Relaxed structures from a DFT study of these cases:
- an O vacancy with 2 N in place of 2 O beside it near the interface of amorphous SiO2 on amorphous InGaZnO4 (model 2)
- an O vacancy near the interface of amorphous SiO2 on amorphous InGaZnO4 (model 2)

They can include metastable forms and reference structures, such as a clean host or a free molecule. Learned potentials proposed many of the starting structures, and made any amorphous part.

A periodic cell (Ga20In20N2O147Si35Zn20, charge +1, net moment 1 μB), relaxed in r2SCAN:
244
Lattice="11 0 0 0 11 0 0 0 26.7144" pbc="T T T"
In 10.983 8.999 0.001
In 8.429 5.749 0.076
O 3.576 9.011 0.102
Zn 9.064 1.132 0.215
O 7.021 1.43 0.163
Zn 10.775 3.493 0.548
O 7.255 3.924 0.538
O 6.719 6.871 0.704
O 6.805 9.44 0.886
Zn 5.932 0.136 0.961
Ga 2.599 10.499 1.007
O 9.757 10.514 0.998
Zn 2.704 7.494 1.118
O 9.753 7.779 1.269
O 3.938 6.158 1.646
Zn 2.433 2.504 1.66
O 1.468 9.143 1.659
O 4.256 0.026 1.765
O 9.613 2.39 1.79
O 1.085 4.037 1.957
O 1.685 0.806 2.108
O 9.101 5.279 2.064
In 8.486 9.171 2.252
Zn 10.63 0.652 2.4
Zn 10.691 6.551 2.383
In 5.714 6.586 2.532
In 7.894 3.356 2.557
O 3.526 3.231 3.02
O 1.493 6.829 2.963
In 2.817 5.17 3.137
O 6.649 1.914 3.398
O 7.446 7.577 3.411
Ga 1.678 8.623 3.418
Ga 4.57 10.248 3.438
O 6.736 5.003 3.606
O 3.552 8.713 3.634
O 8.956 10.698 3.589
In 0.012 3.51 3.651
Ga 8.465 5.914 3.791
O 6.356 10.124 3.767
Zn 4.872 2.345 4.059
Zn 2.011 0.893 4.211
O 0.185 1.555 4.192
O 9.133 3.975 4.336
O 4.436 6.208 4.364
O 10.027 6.677 4.381
O 3.917 0.568 4.546
Ga 7.389 0.56 4.479
O 1.03 9.997 4.46
O 1.511 4.562 4.994
Zn 10.136 0.045 5.12
Zn 6.814 8.567 5.074
Ga 5.74 5.126 5.32
Ga 3.673 7.645 5.375
O 4.57 3.618 5.621
O 8.698 1.262 5.671
N 1.708 7.773 5.712
In 0.253 6.188 6.026
O 4.961 8.896 5.978
Ga 2.742 3.566 6.062
O 6.669 6.713 6.125
O 2.277 1.779 6.207
O 8.017 9.583 6.2
O 6.219 1.001 6.256
Ga 1.289 9.543 6.275
In 9.046 3.182 6.359
O 7.066 4.223 6.367
In 4.487 10.941 6.566
O 3.926 6.518 6.942
O 0.057 10.79 6.882
O 9.603 5.137 6.956
Zn 6.131 2.746 7.245
O 2.736 10.024 7.25
Ga 7.85 5.79 7.251
Zn 7.925 0.489 7.355
Ga 0.879 1.411 7.382
O 10.837 2.888 7.529
Zn 5.347 7.575 7.549
O 2.677 4.042 7.845
Ga 8.005 8.846 7.84
O 8.027 2.361 8.135
N 1.005 6.295 8.194
O 8.833 7.26 8.153
Ga 2.868 5.872 8.289
Zn 0.017 4.576 8.546
O 4.409 0.659 8.643
O 6.319 8.617 8.697
Zn 3.369 2.537 8.827
O 8.338 10.326 8.892
O 5.402 3.174 8.979
O 7.18 5.482 9.006
O 1.685 1.276 9.09
In 2.824 10.288 9.277
Ga 0.813 7.735 9.469
O 4.133 5.864 9.712
O 2.693 8.049 9.685
Ga 8.667 2.749 9.789
Ga 5.667 4.793 9.834
Ga 8.793 6.285 9.811
O 0.626 9.661 9.977
Zn 9.85 10.543 10.025
O 9.506 4.475 10.107
O 9.981 1.516 10.177
In 5.34 1.451 10.417
Ga 0.713 1.984 10.526
O 10.376 7.213 10.459
In 6.906 8.986 10.625
O 3.652 2.644 10.797
O 1.051 3.793 10.831
O 7.389 2.22 11.076
Ga 3.657 7.195 11.11
O 7.897 7.139 11.21
O 3.382 10.693 11.213
O 6.05 10.739 11.401
Ga 2.757 3.954 11.631
O 8.734 9.777 11.602
O 5.886 4.797 11.679
O 5.301 7.974 11.805
Zn 10.607 4.724 11.888
In 1.49 10.102 11.931
O 0.871 1.111 12.131
O 3.003 5.732 12.185
In 7.692 0.508 12.441
In 9.632 7.954 12.385
O 2.705 8.289 12.425
Zn 6.899 3.445 12.628
In 6.673 6.413 12.777
In 4.324 9.732 12.854
O 10.774 6.286 12.953
Zn 1.451 7.046 13.254
O 2.587 3.467 13.4
O 0.26 9.087 13.42
O 6.203 1.88 13.469
O 8.038 4.776 13.518
O 10.309 3.518 13.582
O 9.047 0.812 13.864
In 0.917 2.17 13.887
O 8.098 7.604 13.869
O 2.392 10.515 13.941
O 5.58 10.528 14.244
In 3.455 5.114 14.254
O 5.245 6.298 14.383
Si 9.153 4.157 14.56
Si 1.094 9.875 14.633
Si 5.599 1.064 14.752
O 0.137 0.092 15.126
O 2.159 6.501 15.128
Si 9.495 0.044 15.183
O 4.13 1.62 15.164
O 8.887 9.567 15.3
O 8.301 3.081 15.426
Si 8.117 8.168 15.391
O 3.981 8.275 15.629
O 1.617 2.551 15.717
O 9.817 5.1 15.72
Si 5.263 7.286 15.713
O 6.558 8.201 15.837
O 1.379 8.89 15.867
O 6.553 1.26 16.058
Si 3.146 2.462 16.113
Si 2.501 7.761 16.112
O 3.867 4.027 16.153
O 9.12 0.825 16.531
Si 7.955 1.935 16.507
O 8.866 7.324 16.523
O 5.072 6.25 16.938
Si 9.384 5.901 17.067
Si 4.63 4.782 17.435
O 3.16 1.948 17.628
O 2.578 7.486 17.682
O 5.903 3.943 17.877
O 8.207 5.15 17.882
O 7.973 2.506 18.011
O 10.565 6.193 18.132
O 0.746 0.773 18.378
Si 7.393 3.913 18.519
O 3.611 4.864 18.656
Si 2.014 1.767 18.751
O 1.391 3.183 19.217
Si 2.575 7.911 19.245
O 9.88 9.758 19.229
Si 10.851 0.049 19.538
O 2.99 9.45 19.482
Si 10.845 6.543 19.7
O 1.116 7.529 19.799
O 2.895 1.086 19.93
O 7.393 3.946 20.126
O 3.634 7.038 20.079
Si 3.772 5.442 20.173
O 9.903 1.123 20.319
O 9.665 7.41 20.412
O 0.101 5.129 20.47
Si 2.553 10.624 20.521
Si 1.233 3.973 20.622
Si 9.283 8.977 20.57
O 0.955 10.533 20.621
O 5.224 5.2 20.755
O 7.688 9.039 20.919
O 2.621 4.715 21.03
Si 6.498 4.458 21.376
O 0.952 2.835 21.736
Si 9.377 0.575 21.762
O 9.807 9.963 21.807
O 7.755 0.525 21.865
O 3.182 10.535 21.977
O 5.939 3.211 22.237
Si 7.226 9.996 22.176
O 7.309 5.503 22.268
O 5.634 9.858 22.256
O 10.024 1.491 22.921
Si 4.414 10.606 22.992
Si 0.449 2.239 23.138
O 4.929 1.078 23.395
O 9.607 4.962 23.372
O 8.844 7.391 23.358
Si 8.264 5.877 23.512
Si 5.363 2.608 23.597
O 7.814 9.705 23.671
O 1.39 1.199 23.976
O 4.005 3.353 24.148
O 0.47 3.453 24.193
O 0.948 5.979 24.216
Si 8.868 8.671 24.348
O 3.911 9.891 24.341
Si 10.781 4.872 24.452
O 6.504 2.801 24.749
O 3.237 7.322 24.753
O 10.3 9.212 24.796
O 7.573 5.631 24.924
Si 2.067 6.346 25.322
Si 4.035 8.625 25.317
O 5.615 8.282 25.402
Si 1.231 1.247 25.599
Si 3.493 3.506 25.669
O 8.189 8.186 25.774
O 2.769 4.937 25.858
O 10.258 4.891 26.012
O 10.816 1.799 26.171
O 2.409 2.341 26.203
O 1.57 10.787 26.195
Si 6.392 2.884 26.364
O 1.312 7.117 26.529
Si 6.757 8.22 26.513
O 4.778 3.156 26.648

A periodic cell (Ga20In20N2O147Si35Zn20, charge +2), relaxed in r2SCAN:
244
Lattice="11 0 0 0 11 0 0 0 26.7144" pbc="T T T"
In 8.446 5.736 0.073
O 3.539 8.868 0.131
Zn 9.087 1.1 0.214
O 7.051 1.422 0.177
Zn 10.79 3.463 0.53
O 7.264 3.906 0.549
O 6.731 6.848 0.72
Zn 5.973 0.107 0.944
O 6.83 9.408 0.897
Zn 2.801 7.209 1.002
Ga 2.627 10.446 0.963
O 9.754 10.474 0.991
O 9.761 7.718 1.258
Zn 2.465 2.491 1.542
O 1.349 9.229 1.612
O 4.016 5.912 1.657
O 4.289 10.957 1.728
O 9.677 2.348 1.829
O 1.115 3.969 1.953
O 1.759 0.786 2.073
O 9.118 5.221 2.053
Zn 10.742 0.57 2.336
Zn 10.73 6.477 2.344
In 8.517 9.133 2.264
In 7.924 3.318 2.542
In 5.748 6.535 2.538
O 1.596 6.718 2.769
O 3.365 2.99 3.199
In 2.849 5.046 3.193
Ga 1.773 8.494 3.175
O 6.688 1.887 3.406
O 7.484 7.538 3.433
Ga 4.617 10.245 3.425
In 0.007 3.397 3.621
O 6.764 4.977 3.628
O 3.568 8.71 3.582
O 9.03 10.651 3.617
O 6.408 10.109 3.741
Ga 8.511 5.87 3.776
Zn 2.25 1.279 4.103
O 0.32 1.419 4.181
Zn 4.967 2.336 4.15
O 9.162 3.918 4.332
O 10.103 6.589 4.324
O 4.434 6.229 4.364
Ga 7.44 0.528 4.49
O 3.976 0.529 4.571
O 0.899 9.034 4.68
O 1.528 4.577 4.999
Zn 10.151 0.067 5.137
Zn 6.826 8.553 5.073
Ga 5.769 5.159 5.327
Ga 3.653 7.71 5.332
O 4.588 3.678 5.608
N 1.581 7.939 5.643
O 8.731 1.281 5.678
O 4.956 8.942 5.93
Ga 2.777 3.647 6.105
In 0.242 6.202 6.051
O 2.365 1.843 6.226
O 6.617 6.737 6.169
O 7.989 9.611 6.2
O 6.242 1.058 6.256
In 9.056 3.217 6.377
O 7.083 4.25 6.377
Ga 1.301 9.528 6.59
In 4.538 10.969 6.605
O 0.129 10.867 6.827
O 3.79 6.661 6.924
O 9.582 5.178 6.957
Zn 6.17 2.784 7.292
Ga 7.835 5.825 7.277
O 2.823 10.018 7.344
Zn 7.941 0.533 7.374
Ga 0.947 1.503 7.379
O 10.884 2.957 7.49
Zn 5.285 7.628 7.548
O 2.721 4.11 7.878
Ga 7.967 8.883 7.852
O 8.052 2.4 8.149
N 0.974 6.331 8.204
O 8.803 7.301 8.164
Ga 2.842 5.947 8.326
Zn 0.004 4.618 8.598
O 4.45 0.693 8.676
O 6.276 8.665 8.698
Zn 3.399 2.586 8.854
O 8.351 10.36 8.878
O 5.414 3.213 9.002
O 7.182 5.501 9.025
O 1.715 1.31 9.089
In 2.884 10.333 9.363
Ga 0.79 7.764 9.502
O 4.16 5.939 9.696
O 2.671 8.065 9.717
Ga 8.675 2.774 9.82
Ga 8.778 6.319 9.832
Ga 5.664 4.837 9.858
O 0.621 9.699 9.972
O 10.003 1.54 10.137
O 9.507 4.504 10.117
Zn 9.825 10.568 10.069
In 5.37 1.505 10.457
Ga 0.724 1.997 10.534
O 10.344 7.257 10.476
In 6.863 8.998 10.648
O 3.659 2.667 10.818
O 1.05 3.809 10.828
O 7.407 2.237 11.103
Ga 3.642 7.213 11.144
O 7.864 7.161 11.223
O 3.364 10.717 11.295
O 6.038 10.765 11.403
O 8.709 9.793 11.612
Ga 2.745 3.962 11.657
O 5.879 4.813 11.696
O 5.275 8 11.842
Zn 10.605 4.73 11.91
In 1.457 10.107 11.961
O 0.854 1.123 12.14
O 3.006 5.737 12.196
In 9.603 7.97 12.412
In 7.653 0.5 12.495
O 2.673 8.295 12.453
Zn 6.906 3.466 12.65
In 6.651 6.428 12.804
In 4.282 9.728 12.936
O 10.755 6.303 12.956
Zn 1.428 7.053 13.295
O 2.553 3.478 13.418
O 0.232 9.098 13.445
O 6.177 1.91 13.476
O 8.038 4.805 13.518
O 10.3 3.536 13.587
O 9.052 0.837 13.866
In 0.89 2.173 13.909
O 8.069 7.628 13.884
O 2.368 10.514 13.975
O 5.603 10.554 14.248
In 3.434 5.112 14.286
O 5.223 6.3 14.402
Si 9.147 4.182 14.566
Si 1.067 9.877 14.667
Si 5.586 1.091 14.768
O 0.116 0.098 15.151
Si 9.472 0.068 15.197
O 4.105 1.615 15.17
O 2.141 6.504 15.154
O 8.832 9.605 15.299
O 8.289 3.104 15.421
Si 8.092 8.191 15.408
O 3.959 8.284 15.637
O 1.597 2.544 15.736
O 9.809 5.126 15.72
Si 5.238 7.286 15.735
O 6.537 8.194 15.866
O 1.352 8.885 15.892
O 6.537 1.301 16.07
Si 3.125 2.449 16.134
Si 2.483 7.765 16.141
O 3.846 4.015 16.173
O 9.101 0.854 16.541
Si 7.944 1.971 16.516
O 8.881 7.362 16.522
O 5.024 6.252 16.954
Si 9.376 5.93 17.066
Si 4.601 4.778 17.456
O 3.145 1.916 17.642
O 2.571 7.5 17.71
O 5.887 3.958 17.894
O 8.176 5.195 17.863
O 7.976 2.55 18.014
O 10.556 6.198 18.134
O 0.736 0.741 18.402
Si 7.384 3.952 18.518
O 3.581 4.848 18.675
Si 2.002 1.739 18.77
O 1.374 3.16 19.216
O 9.873 9.731 19.245
Si 2.562 7.898 19.283
O 2.973 9.433 19.54
Si 10.836 0.026 19.562
Si 10.826 6.527 19.708
O 1.103 7.504 19.828
O 2.88 1.071 19.961
O 7.401 3.994 20.123
O 3.622 7.014 20.105
Si 3.739 5.416 20.196
O 9.869 1.094 20.332
O 9.641 7.384 20.422
O 0.062 5.103 20.463
Si 1.198 3.953 20.616
Si 9.258 8.95 20.575
Si 2.533 10.615 20.566
O 0.933 10.531 20.664
O 5.179 5.142 20.793
O 7.661 9.011 20.918
O 2.576 4.698 21.044
Si 6.489 4.444 21.38
O 0.906 2.814 21.727
Si 9.345 0.543 21.773
O 9.774 9.931 21.822
O 7.723 0.492 21.883
O 3.157 10.533 22.03
O 5.997 3.158 22.228
Si 7.196 9.96 22.178
O 7.263 5.503 22.291
O 5.604 9.817 22.275
O 9.997 1.453 22.938
Si 4.405 10.584 23.024
Si 0.42 2.207 23.125
O 4.949 1.048 23.425
O 9.566 4.908 23.377
O 8.853 7.351 23.367
Si 8.24 5.85 23.52
Si 5.404 2.575 23.586
O 7.783 9.659 23.676
O 1.387 1.179 23.95
O 4.049 3.345 24.117
O 0.447 3.411 24.196
O 0.92 5.942 24.163
Si 8.859 8.643 24.336
Si 10.758 4.832 24.433
O 3.924 9.885 24.399
O 3.231 7.302 24.691
O 6.53 2.778 24.754
O 10.291 9.198 24.776
O 7.56 5.614 24.942
Si 2.057 6.319 25.24
Si 4.03 8.578 25.319
O 5.608 8.239 25.428
Si 1.257 1.22 25.57
Si 3.522 3.501 25.626
O 2.783 4.928 25.801
O 8.198 8.159 25.776
O 10.269 4.867 26.008
O 1.633 10.767 26.149
O 10.85 1.754 26.191
O 2.431 2.339 26.165
Si 6.408 2.869 26.364
O 1.327 7.074 26.479
Si 6.769 8.192 26.52
O 4.786 3.143 26.64
In 10.964 8.943 26.68

A periodic cell (Ga20In20N2O147Si35Zn20, charge +2), relaxed in r2SCAN:
244
Lattice="11 0 0 0 11 0 0 0 26.7144" pbc="T T T"
Zn 8.986 1.041 0.14
O 6.958 1.315 0.103
In 0.055 9.028 0.063
O 3.593 9.053 0.173
Zn 10.641 3.434 0.524
O 7.166 3.822 0.507
O 6.76 6.84 0.726
Zn 5.918 0.038 0.991
O 6.896 9.4 0.964
O 9.807 10.539 1.054
Ga 2.6 10.562 1.073
Zn 2.753 7.582 1.239
O 9.932 7.836 1.419
O 9.458 2.316 1.647
Zn 2.293 2.681 1.613
O 4.037 6.225 1.666
O 4.258 0.06 1.822
O 1.508 9.21 1.769
O 0.906 4.19 1.911
O 9.077 5.236 1.921
Zn 10.923 6.275 1.941
O 1.681 0.929 2.087
Zn 10.66 0.841 2.321
In 8.609 9.173 2.311
In 7.84 3.301 2.529
In 5.8 6.666 2.575
O 1.591 6.843 2.834
O 3.407 3.273 3.032
In 2.947 5.271 3.208
O 6.586 1.888 3.399
O 7.609 7.57 3.482
Ga 4.541 10.265 3.487
O 6.755 5.033 3.582
Ga 1.596 8.61 3.559
O 8.908 10.761 3.63
Ga 8.57 5.868 3.657
O 3.519 8.755 3.675
In 0.028 3.863 3.791
O 6.328 10.087 3.834
Zn 4.816 2.375 4.005
O 0.171 1.802 4.079
Zn 1.998 1.047 4.188
O 10.319 6.169 4.184
O 9.018 3.87 4.271
O 4.5 6.296 4.407
O 0.934 10.213 4.415
Ga 7.337 0.564 4.51
O 3.901 0.618 4.571
Zn 10.224 0.24 4.998
O 1.639 4.686 5.051
Zn 6.803 8.568 5.125
Ga 5.799 5.161 5.306
Ga 3.618 7.714 5.417
N 1.634 7.921 5.5
O 4.611 3.654 5.585
O 8.729 1.263 5.683
In 0.35 6.29 6.043
O 4.949 8.927 6.034
Ga 2.805 3.624 6.091
O 2.246 1.863 6.176
O 6.676 6.751 6.168
Ga 1.254 9.645 6.211
O 6.262 1 6.251
In 9.038 3.231 6.33
O 8.004 9.589 6.263
O 7.083 4.253 6.394
In 4.492 10.968 6.572
O 0.027 10.904 6.836
O 9.623 5.205 6.877
O 3.877 6.574 6.958
Zn 6.152 2.747 7.236
O 2.695 10.081 7.227
Zn 8.025 0.47 7.342
Ga 7.878 5.827 7.267
Ga 0.881 1.481 7.386
O 10.82 2.948 7.511
Zn 5.326 7.587 7.579
O 2.72 4.073 7.874
Ga 7.992 8.844 7.903
O 8.037 2.347 8.115
N 0.996 6.315 8.21
O 8.863 7.277 8.198
Ga 2.871 5.907 8.326
Zn 10.988 4.616 8.529
O 4.413 0.671 8.632
O 6.32 8.595 8.747
Zn 3.385 2.554 8.845
O 8.345 10.356 8.902
O 5.431 3.175 8.973
O 7.206 5.479 9.014
O 1.695 1.311 9.081
In 2.816 10.296 9.258
Ga 0.808 7.758 9.487
O 4.162 5.883 9.721
O 2.692 8.036 9.681
Ga 8.672 2.74 9.788
Ga 5.686 4.796 9.841
Ga 8.8 6.276 9.845
O 0.616 9.666 9.964
O 10.002 1.522 10.143
O 9.519 4.465 10.098
Zn 9.839 10.556 10.064
In 5.362 1.445 10.412
Ga 0.723 1.995 10.53
O 10.403 7.183 10.498
In 6.88 8.957 10.681
O 3.687 2.654 10.8
O 1.069 3.796 10.843
O 7.4 2.201 11.073
Ga 3.662 7.189 11.127
O 7.906 7.125 11.239
O 3.377 10.677 11.196
O 6.037 10.732 11.406
Ga 2.772 3.946 11.648
O 8.722 9.767 11.607
O 5.906 4.787 11.68
O 5.298 7.963 11.843
Zn 10.621 4.699 11.904
In 1.487 10.099 11.924
O 0.871 1.107 12.126
O 3.014 5.723 12.201
In 9.63 7.955 12.416
O 2.694 8.283 12.416
In 7.657 0.488 12.482
Zn 6.915 3.432 12.63
In 6.681 6.388 12.808
In 4.307 9.73 12.872
O 10.785 6.28 12.95
Zn 1.471 7.025 13.264
O 2.598 3.443 13.407
O 0.262 9.082 13.41
O 6.192 1.885 13.475
O 8.058 4.762 13.512
O 10.328 3.515 13.589
O 9.062 0.795 13.851
In 0.925 2.15 13.898
O 8.107 7.585 13.887
O 2.397 10.505 13.931
O 5.6 10.529 14.228
In 3.463 5.082 14.281
O 5.252 6.27 14.398
Si 9.165 4.146 14.569
Si 1.099 9.863 14.628
Si 5.599 1.06 14.763
O 0.147 0.083 15.115
O 2.16 6.484 15.12
Si 9.503 0.032 15.178
O 4.128 1.596 15.186
O 8.892 9.556 15.29
O 8.312 3.06 15.416
Si 8.121 8.158 15.408
O 3.983 8.255 15.621
O 1.619 2.53 15.727
O 9.815 5.097 15.726
Si 5.266 7.266 15.724
O 6.559 8.187 15.841
O 1.383 8.873 15.853
O 6.565 1.244 16.055
Si 3.143 2.436 16.141
Si 2.503 7.743 16.11
O 3.857 4.004 16.169
O 9.132 0.81 16.525
Si 7.968 1.92 16.505
O 8.874 7.322 16.539
O 5.068 6.232 16.947
Si 9.377 5.891 17.081
Si 4.627 4.763 17.447
O 3.153 1.917 17.652
O 2.572 7.463 17.674
O 5.897 3.909 17.865
O 8.184 5.138 17.87
O 7.988 2.492 18.003
O 10.546 6.169 18.159
O 0.74 0.76 18.418
Si 7.387 3.89 18.509
O 3.612 4.853 18.668
Si 2.016 1.745 18.789
O 1.406 3.172 19.24
Si 2.564 7.903 19.236
O 9.869 9.747 19.275
O 2.97 9.446 19.454
Si 10.846 0.034 19.579
Si 10.842 6.532 19.721
O 1.106 7.528 19.791
O 2.895 1.065 19.972
O 7.381 3.906 20.112
O 3.62 7.039 20.078
Si 3.777 5.446 20.179
O 9.899 1.11 20.36
O 0.119 5.124 20.493
O 9.672 7.395 20.453
Si 2.551 10.59 20.534
Si 1.252 3.968 20.641
Si 9.289 8.963 20.621
O 5.245 5.233 20.736
O 0.954 10.512 20.654
O 2.643 4.707 21.049
O 7.699 9.016 20.993
Si 6.509 4.472 21.35
Si 9.38 0.567 21.806
O 0.966 2.832 21.757
O 7.76 0.506 21.936
O 9.816 9.956 21.857
O 3.194 10.428 21.98
O 5.924 3.263 22.246
O 7.384 5.527 22.172
Si 7.247 9.973 22.252
O 5.659 9.819 22.351
O 10.026 1.5 22.954
Si 4.405 10.577 23.009
Si 0.457 2.239 23.155
O 4.862 1.09 23.317
O 9.643 4.968 23.365
O 8.899 7.388 23.384
Si 8.292 5.878 23.45
Si 5.316 2.605 23.563
O 7.849 9.686 23.749
O 1.391 1.182 23.985
O 3.962 3.345 24.142
O 0.497 3.457 24.212
O 0.969 5.995 24.306
Si 8.916 8.649 24.397
O 3.92 9.906 24.396
Si 10.801 4.876 24.461
O 6.452 2.743 24.727
O 7.499 5.595 24.806
O 3.248 7.338 24.869
O 10.334 9.21 24.868
Si 2.091 6.338 25.42
Si 4.059 8.652 25.387
O 5.645 8.331 25.488
Si 1.202 1.222 25.602
Si 3.459 3.475 25.664
O 8.244 8.112 25.816
O 2.797 4.924 25.92
O 10.217 4.88 26.003
O 10.762 1.742 26.139
O 2.331 2.361 26.212
O 1.575 10.783 26.238
Si 6.32 2.766 26.335
O 4.72 3.047 26.641
Si 6.819 8.204 26.561
In 8.287 5.58 26.672
O 1.335 7.073 26.66

A periodic cell (Ga20In20N2O147Si35Zn20, charge +2), relaxed in r2SCAN:
244
Lattice="11 0 0 0 11 0 0 0 26.7144" pbc="T T T"
In 8.385 5.704 0.03
In 0.006 9.011 0.022
O 3.557 8.992 0.143
Zn 9.033 1.129 0.203
O 7.001 1.413 0.173
Zn 10.765 3.485 0.523
O 7.229 3.905 0.54
O 6.724 6.859 0.718
Zn 5.91 0.099 0.934
O 6.832 9.432 0.9
O 9.772 10.545 1.039
Ga 2.591 10.473 1.052
Zn 2.672 7.495 1.179
O 9.769 7.824 1.296
Zn 2.441 2.523 1.62
O 3.954 6.154 1.64
O 4.254 0.026 1.778
O 9.589 2.398 1.762
O 1.457 9.144 1.751
O 1.085 4.035 1.923
O 9.099 5.29 2.031
O 1.705 0.828 2.117
Zn 10.675 0.719 2.345
Zn 10.713 6.52 2.298
In 8.503 9.184 2.273
In 5.716 6.609 2.54
In 7.885 3.357 2.553
O 1.515 6.797 2.874
O 3.479 3.197 3.06
In 2.846 5.164 3.133
O 6.652 1.933 3.438
O 7.454 7.594 3.425
Ga 4.556 10.242 3.448
Ga 1.632 8.571 3.543
In 0.025 3.59 3.64
O 6.744 5.019 3.602
O 3.542 8.713 3.641
O 8.922 10.715 3.625
Ga 8.476 5.932 3.756
O 6.343 10.121 3.798
O 0.171 1.611 4.117
Zn 4.868 2.341 4.067
Zn 2.017 0.943 4.215
O 9.131 3.979 4.318
O 10.056 6.664 4.328
O 4.441 6.213 4.374
Ga 7.368 0.563 4.507
O 0.969 10.098 4.455
O 3.921 0.569 4.567
O 1.522 4.603 4.989
Zn 10.19 0.092 5.059
Zn 6.799 8.569 5.089
Ga 5.754 5.136 5.315
Ga 3.647 7.646 5.391
N 1.68 7.84 5.545
O 4.581 3.623 5.632
O 8.745 1.248 5.686
In 0.276 6.255 5.989
O 4.957 8.886 5.999
Ga 2.744 3.595 6.056
O 6.681 6.723 6.134
O 6.256 0.995 6.247
O 2.233 1.82 6.165
O 7.989 9.594 6.237
In 9.056 3.206 6.335
Ga 1.285 9.563 6.252
O 7.086 4.231 6.364
In 4.515 10.924 6.569
O 9.629 5.169 6.919
O 3.927 6.516 6.946
O 0.047 10.819 6.866
Zn 6.136 2.748 7.226
Ga 7.871 5.803 7.249
O 2.726 10.043 7.239
Zn 7.989 0.478 7.35
Ga 0.874 1.428 7.38
O 10.826 2.904 7.521
Zn 5.348 7.569 7.562
O 2.663 4.057 7.845
Ga 7.999 8.841 7.874
O 8.027 2.352 8.117
N 1.002 6.332 8.174
O 8.853 7.266 8.171
Ga 2.873 5.886 8.297
Zn 0.012 4.593 8.513
O 4.421 0.665 8.625
O 6.319 8.606 8.719
Zn 3.38 2.553 8.819
O 8.35 10.341 8.889
O 5.412 3.177 8.959
O 7.192 5.479 8.997
O 1.7 1.292 9.074
In 2.832 10.295 9.266
Ga 0.818 7.764 9.475
O 4.136 5.861 9.715
O 2.697 8.041 9.678
Ga 8.671 2.74 9.784
Ga 5.676 4.795 9.829
Ga 8.799 6.271 9.821
O 0.619 9.663 9.969
O 10 1.52 10.14
O 9.517 4.465 10.086
Zn 9.842 10.554 10.051
In 5.351 1.446 10.41
Ga 0.725 1.994 10.514
O 10.413 7.165 10.473
In 6.887 8.963 10.655
O 3.673 2.656 10.781
O 1.067 3.802 10.813
O 7.393 2.204 11.066
Ga 3.659 7.188 11.119
O 7.911 7.127 11.216
O 3.384 10.687 11.203
O 6.043 10.732 11.396
Ga 2.768 3.956 11.63
O 8.727 9.768 11.597
O 5.902 4.791 11.667
O 5.301 7.962 11.821
Zn 10.617 4.705 11.885
In 1.491 10.106 11.926
O 0.873 1.114 12.115
O 3.009 5.729 12.194
In 9.631 7.957 12.396
O 2.701 8.289 12.415
In 7.658 0.49 12.473
Zn 6.91 3.437 12.621
In 6.679 6.395 12.791
O 10.788 6.286 12.932
In 4.313 9.727 12.87
Zn 1.469 7.04 13.269
O 2.592 3.451 13.389
O 0.264 9.079 13.409
O 6.187 1.889 13.465
O 8.054 4.769 13.499
O 10.324 3.524 13.574
O 9.062 0.808 13.841
In 0.92 2.158 13.885
O 8.107 7.59 13.87
O 2.391 10.51 13.93
O 5.602 10.534 14.225
In 3.455 5.086 14.274
O 5.247 6.273 14.384
Si 9.161 4.154 14.556
Si 1.095 9.866 14.628
Si 5.595 1.067 14.756
O 0.139 0.084 15.112
O 2.159 6.491 15.125
Si 9.495 0.042 15.171
O 4.121 1.599 15.173
O 8.874 9.57 15.274
O 8.308 3.07 15.405
Si 8.12 8.163 15.393
O 3.984 8.259 15.616
O 1.614 2.544 15.712
O 9.811 5.104 15.713
Si 5.263 7.264 15.714
O 6.56 8.178 15.832
O 1.383 8.879 15.855
O 6.556 1.264 16.051
Si 3.137 2.44 16.129
Si 2.505 7.752 16.114
O 3.859 4.005 16.162
O 9.121 0.822 16.517
Si 7.961 1.936 16.501
O 8.888 7.335 16.521
O 5.059 6.232 16.937
Si 9.376 5.9 17.068
Si 4.62 4.764 17.445
O 3.139 1.919 17.639
O 2.581 7.484 17.682
O 5.892 3.921 17.881
O 8.175 5.157 17.855
O 7.986 2.514 17.998
O 10.547 6.168 18.146
O 0.73 0.753 18.401
Si 7.387 3.911 18.512
O 3.597 4.851 18.66
Si 2.001 1.744 18.774
O 1.383 3.164 19.232
Si 2.566 7.899 19.252
O 9.864 9.742 19.255
O 2.978 9.437 19.494
Si 10.838 0.03 19.565
Si 10.835 6.526 19.713
O 1.103 7.516 19.792
O 2.885 1.067 19.953
O 7.395 3.94 20.117
O 3.62 7.022 20.086
Si 3.762 5.427 20.18
O 9.89 1.105 20.347
O 9.657 7.391 20.431
O 0.098 5.116 20.485
Si 2.542 10.603 20.542
Si 1.228 3.957 20.636
Si 9.271 8.958 20.596
O 0.944 10.514 20.645
O 5.22 5.186 20.747
O 2.619 4.694 21.041
O 7.677 9.017 20.952
Si 6.501 4.458 21.366
Si 9.367 0.556 21.79
O 0.945 2.822 21.754
O 9.796 9.943 21.835
O 7.745 0.504 21.902
O 3.169 10.502 22
O 5.95 3.221 22.249
O 7.324 5.518 22.233
Si 7.215 9.975 22.207
O 5.623 9.837 22.3
O 10.017 1.474 22.948
Si 4.399 10.595 23.015
Si 0.442 2.222 23.153
O 4.904 1.08 23.386
O 9.607 4.943 23.366
O 8.876 7.377 23.376
Si 8.268 5.868 23.488
Si 5.352 2.605 23.593
O 7.803 9.678 23.704
O 1.384 1.179 23.992
O 3.996 3.355 24.15
O 0.469 3.438 24.212
O 0.942 5.976 24.234
Si 10.779 4.862 24.447
Si 8.874 8.656 24.365
O 3.903 9.903 24.386
O 6.484 2.78 24.758
O 3.23 7.322 24.784
O 10.288 9.229 24.833
O 7.542 5.606 24.884
Si 2.058 6.344 25.344
Si 4.025 8.625 25.348
O 5.607 8.293 25.44
Si 1.225 1.222 25.611
Si 3.478 3.501 25.666
O 8.195 8.138 25.785
O 2.754 4.929 25.876
O 10.239 4.886 26.005
O 10.807 1.772 26.185
O 2.397 2.329 26.209
O 1.56 10.768 26.235
Si 6.364 2.862 26.368
Si 6.768 8.207 26.527
O 1.302 7.118 26.553
O 4.754 3.14 26.659
